Relaxed crystal structures

LiNiZn3 (Cmcm), relaxed in r2SCAN:
{"group": "Cmcm", "cell": {"a": 4.126, "b": 14.685, "c": 4.131}, "sites": [["Li", "4c", 0, 0.1563, 0.25], ["Ni", "4c", 0, 0.35, 0.25], ["Zn", "4c", 0, 0.5538, 0.25], ["Zn", "4c", 0, 0.7492, 0.25], ["Zn", "4c", 0, 0.9428, 0.25]]}

LiNiCu3 (Cmcm), relaxed in r2SCAN:
{"group": "Cmcm", "cell": {"a": 4.078, "b": 13.537, "c": 4.074}, "sites": [["Li", "4c", 0, 0.1515, 0.25], ["Ni", "4c", 0, 0.3516, 0.25], ["Cu", "4c", 0, 0.549, 0.25], ["Cu", "4c", 0, 0.7498, 0.25], ["Cu", "4c", 0, 0.9469, 0.25]]}

LiSr3Tl (Cmcm), relaxed in r2SCAN:
{"group": "Cmcm", "cell": {"a": 5.819, "b": 22.794, "c": 5.83}, "sites": [["Li", "4c", 0, 0.1614, 0.25], ["Sr", "4c", 0, 0.5734, 0.25], ["Sr", "4c", 0, 0.7497, 0.25], ["Sr", "4c", 0, 0.9266, 0.25], ["Tl", "4c", 0, 0.3406, 0.25]]}

LiSr3Tl (Cmcm), relaxed in PBEsol:
{"group": "Cmcm", "cell": {"a": 5.746, "b": 22.259, "c": 5.754}, "sites": [["Li", "4c", 0, 0.1608, 0.25], ["Sr", "4c", 0, 0.5715, 0.25], ["Sr", "4c", 0, 0.7494, 0.25], ["Sr", "4c", 0, 0.9277, 0.25], ["Tl", "4c", 0, 0.3416, 0.25]]}

LiCa3In (Cmcm), relaxed in r2SCAN:
{"group": "Cmcm", "cell": {"a": 5.483, "b": 21.057, "c": 5.492}, "sites": [["Li", "4c", 0, 0.1597, 0.25], ["Ca", "4c", 0, 0.5689, 0.25], ["Ca", "4c", 0, 0.7494, 0.25], ["Ca", "4c", 0, 0.9304, 0.25], ["In", "4c", 0, 0.3415, 0.25]]}

LiMg3Hg (Cmcm), relaxed in r2SCAN:
{"group": "Cmcm", "cell": {"a": 4.77, "b": 17.379, "c": 4.764}, "sites": [["Li", "4c", 0, 0.1536, 0.25], ["Mg", "4c", 0, 0.5587, 0.25], ["Mg", "4c", 0, 0.7507, 0.25], ["Mg", "4c", 0, 0.9425, 0.25], ["Hg", "4c", 0, 0.3447, 0.25]]}

LiCa3Sb (Cmcm), relaxed in r2SCAN:
{"group": "Cmcm", "cell": {"a": 5.28, "b": 21.922, "c": 5.239}, "sites": [["Li", "4c", 0, 0.1565, 0.25], ["Ca", "4c", 0, 0.5699, 0.25], ["Ca", "4c", 0, 0.7509, 0.25], ["Ca", "4c", 0, 0.9348, 0.25], ["Sb", "4c", 0, 0.3365, 0.25]]}
